Relaxed structures: I4/mmm Ba2SnO4(001) on P63mc CdS(10-10)

5 cells of Ba2SnO4(001) on 3 of CdS(10-10), with [010] along [1-210]; the film is strained by +0.1% and −2.1% in the plane and +0.9% along its normal. The learned potential PET-MAD placed the film on the substrate, for up to three pairs of terminations. DFT then relaxed up to 6 Å on each side of the interface, with the rest of the substrate held and the rest of the film rigid, and the same atoms of each slab alone.

The interface (30 Ba, 36 Cd, 60 O, 36 S and 15 Sn atoms), relaxed in r2SCAN+rVV10:
177
Lattice="4.1492 0 0 0 20.2823 0 0 0 53.76" pbc="T T F"
S 2.075 4.019 7.311
S 2.075 10.78 7.311
S 2.075 17.541 7.311
Cd 2.078 6.305 8.063
Cd 2.078 13.066 8.063
Cd 2.078 19.826 8.063
Cd 0 3.365 8.551
Cd 0 10.125 8.551
Cd 0 16.886 8.551
S 0.002 0.775 8.7
S 0.002 7.536 8.7
S 0.002 14.296 8.7
S 0 4.176 11.016
S 0 10.937 11.016
S 0 17.698 11.016
Cd 0 6.713 11.119
Cd 0 13.474 11.119
Cd 0 20.235 11.119
S 2.075 0.842 12.243
Cd 2.075 3.383 12.243
S 2.075 7.603 12.243
Cd 2.075 10.144 12.243
S 2.075 14.364 12.243
Cd 2.075 16.905 12.243
Cd 2.075 0.003 14.638
S 2.075 4.223 14.638
Cd 2.075 6.763 14.638
S 2.075 10.984 14.638
Cd 2.075 13.524 14.638
S 2.075 17.744 14.638
S 0 0.842 15.836
Cd 0 3.383 15.836
S 0 7.603 15.836
Cd 0 10.144 15.836
S 0 14.364 15.836
Cd 0 16.905 15.836
Cd 0 0.003 18.232
S 0 4.223 18.232
Cd 0 6.763 18.232
S 0 10.984 18.232
Cd 0 13.524 18.232
S 0 17.744 18.232
S 2.075 0.842 19.43
Cd 2.075 3.383 19.43
S 2.075 7.603 19.43
Cd 2.075 10.144 19.43
S 2.075 14.364 19.43
Cd 2.075 16.905 19.43
Cd 2.075 0.003 21.825
S 2.075 4.223 21.825
Cd 2.075 6.763 21.825
S 2.075 10.984 21.825
Cd 2.075 13.524 21.825
S 2.075 17.744 21.825
S 0 1.027 22.766
S 0 14.324 22.931
S 0 7.636 22.985
Cd 0 16.819 22.951
Cd 0 3.544 23.137
Cd 0 10.228 23.143
Cd 4.149 20.208 24.945
Cd 0 6.682 25.327
S 0 17.736 25.302
Cd 0.001 13.835 25.408
S 0 11.184 25.595
S 0 4.046 25.69
S 2.074 0.342 26.298
S 2.075 7.596 26.414
S 2.075 14.789 26.398
Cd 2.075 2.777 26.634
Cd 2.075 10.095 26.637
Cd 2.074 17.388 26.637
O 2.077 17.953 28.776
Ba 4.148 20.161 28.834
O 2.076 2.278 28.853
O 2.075 10.183 28.877
Ba 0.001 7.899 29.015
Ba 4.148 15.858 29.036
Ba 0 4.128 29.13
O 2.075 5.887 29.132
Ba 0 12.151 29.06
O 2.075 13.991 29.209
O 2.075 20.185 30.651
O 0.001 18.169 30.846
O 0.001 1.899 30.899
Sn 2.075 1.934 30.934
O 0 10.032 30.938
Sn 2.075 18.143 30.887
O 2.075 8.03 30.952
Sn 2.075 10.035 31.002
O 0.001 5.995 31.148
Sn 2.075 5.989 31.134
O 2.075 16.137 31.08
O 2.075 3.935 31.237
O 2.075 12.028 31.186
O 0 14.094 31.189
Sn 2.075 14.075 31.186
Ba 0 20.168 32.904
O 2.075 1.763 33.023
Ba 0.001 3.905 33.013
Ba 0 8.041 33.009
Ba 0 12.012 33.03
Ba 0 16.186 32.985
O 2.075 18.271 32.983
O 2.075 9.968 33.104
O 2.075 6.041 33.179
O 2.075 14.134 33.216
O 0.001 3.948 35.638
O 0.001 8.005 35.638
O 0.001 12.061 35.638
O 0.001 16.118 35.638
O 0.001 20.174 35.638
Ba 2.076 1.92 35.753
Ba 2.076 5.977 35.753
Ba 2.076 10.033 35.753
Ba 2.076 14.09 35.753
Ba 2.076 18.146 35.753
O 0.001 1.92 37.721
Sn 0.001 3.949 37.722
O 2.076 3.949 37.721
O 0.001 5.977 37.721
Sn 0.001 8.005 37.722
O 2.076 8.005 37.721
O 0.001 10.033 37.721
Sn 0.001 12.062 37.722
O 2.076 12.062 37.721
O 0.001 14.09 37.721
Sn 0.001 16.118 37.722
O 2.076 16.118 37.721
O 0.001 18.146 37.721
Sn 0.001 20.174 37.722
O 2.076 20.174 37.721
Ba 2.076 1.92 39.69
Ba 2.076 5.977 39.69
Ba 2.076 10.033 39.69
Ba 2.076 14.09 39.69
Ba 2.076 18.146 39.69
O 0.001 3.949 39.806
O 0.001 8.005 39.806
O 0.001 12.062 39.806
O 0.001 16.118 39.806
O 0.001 20.174 39.806
O 2.075 1.924 42.325
O 2.075 5.981 42.325
O 2.075 10.037 42.325
O 2.075 14.094 42.325
O 2.075 18.15 42.325
Ba 4.147 3.949 42.442
Ba 4.147 8.005 42.442
Ba 4.147 12.062 42.442
Ba 4.147 16.118 42.442
Ba 4.147 20.175 42.442
Sn 2.074 1.922 44.407
O 4.148 1.921 44.41
O 2.074 3.951 44.401
Sn 2.074 5.979 44.407
O 4.148 5.978 44.41
O 2.074 8.007 44.401
Sn 2.074 10.035 44.407
O 4.148 10.034 44.41
O 2.074 12.064 44.401
Sn 2.074 14.092 44.407
O 4.148 14.091 44.41
O 2.074 16.12 44.401
Sn 2.074 18.148 44.407
O 4.148 18.147 44.41
O 2.074 20.176 44.401
Ba 0.002 3.95 46.373
Ba 0.002 8.006 46.373
Ba 0.002 12.062 46.373
Ba 0.002 16.119 46.373
Ba 0.002 20.175 46.373
O 2.071 1.923 46.457
O 2.071 5.979 46.457
O 2.071 10.036 46.457
O 2.071 14.092 46.457
O 2.071 18.149 46.457

The strained slab of I4/mmm Ba2SnO4(001) alone (30 Ba, 60 O and 15 Sn atoms), relaxed in r2SCAN+rVV10:
105
Lattice="4.1492 0 0 0 20.2823 0 0 0 30.72" pbc="T T F"
O 2.076 1.92 6.619
O 2.076 5.975 6.618
O 2.075 10.033 6.618
O 2.075 14.088 6.619
O 2.075 18.145 6.618
Ba 4.147 3.949 6.718
Ba 0.001 8.005 6.718
Ba 0.001 12.062 6.718
Ba 0.001 16.118 6.718
Ba 0.002 20.175 6.718
O 0.001 1.92 8.669
Sn 2.075 1.92 8.669
O 2.076 3.948 8.677
O 0.001 5.976 8.668
Sn 2.075 5.976 8.669
O 2.075 8.005 8.674
O 0.001 10.033 8.668
Sn 2.075 10.033 8.669
O 2.075 12.061 8.677
O 0.001 14.089 8.668
Sn 2.075 14.089 8.669
O 2.075 16.117 8.676
O 0.001 18.146 8.668
Sn 2.075 18.146 8.669
O 2.075 20.174 8.677
Ba 0 3.948 10.643
Ba 0.001 8.005 10.643
Ba 0.001 12.061 10.643
Ba 0 16.117 10.643
Ba 0 20.174 10.643
O 2.076 1.92 10.751
O 2.076 5.978 10.751
O 2.075 10.032 10.751
O 2.075 14.09 10.751
O 2.076 18.146 10.751
O 0.002 3.947 13.277
O 0.002 8.004 13.277
O 0.002 12.06 13.277
O 0.002 16.116 13.277
O 0.002 20.173 13.277
Ba 2.077 1.919 13.392
Ba 2.077 5.975 13.392
Ba 2.077 10.032 13.392
Ba 2.077 14.088 13.392
Ba 2.077 18.145 13.392
O 0.002 1.919 15.361
Sn 0.002 3.947 15.361
O 2.077 3.947 15.361
O 0.002 5.975 15.361
Sn 0.002 8.004 15.361
O 2.077 8.004 15.361
O 0.002 10.032 15.361
Sn 0.002 12.06 15.361
O 2.077 12.06 15.361
O 0.002 14.088 15.361
Sn 0.002 16.116 15.361
O 2.077 16.117 15.361
O 0.002 18.145 15.361
Sn 0.002 20.173 15.361
O 2.077 20.173 15.361
Ba 2.077 1.919 17.329
Ba 2.077 5.976 17.329
Ba 2.077 10.032 17.329
Ba 2.077 14.088 17.329
Ba 2.077 18.145 17.329
O 0.002 3.947 17.445
O 0.002 8.004 17.445
O 0.002 12.06 17.445
O 0.002 16.117 17.445
O 0.002 20.173 17.445
O 2.076 1.923 19.964
O 2.076 5.979 19.964
O 2.076 10.036 19.964
O 2.076 14.092 19.964
O 2.076 18.149 19.964
Ba 4.148 3.947 20.081
Ba 4.148 8.004 20.081
Ba 4.148 12.06 20.081
Ba 4.148 16.117 20.081
Ba 4.148 20.173 20.081
O 0 1.92 22.049
Sn 2.075 1.921 22.047
O 2.075 3.949 22.041
O 0 5.976 22.049
Sn 2.075 5.977 22.047
O 2.075 8.006 22.041
O 0 10.033 22.049
Sn 2.075 10.034 22.047
O 2.075 12.062 22.041
O 0 14.089 22.049
Sn 2.075 14.09 22.047
O 2.075 16.119 22.041
O 0 18.146 22.049
Sn 2.075 18.147 22.047
O 2.075 20.175 22.041
Ba 0.003 3.948 24.012
Ba 0.003 8.005 24.012
Ba 0.003 12.061 24.012
Ba 0.003 16.117 24.012
Ba 0.003 20.174 24.012
O 2.072 1.921 24.096
O 2.072 5.978 24.096
O 2.072 10.034 24.096
O 2.072 14.091 24.096
O 2.072 18.147 24.096
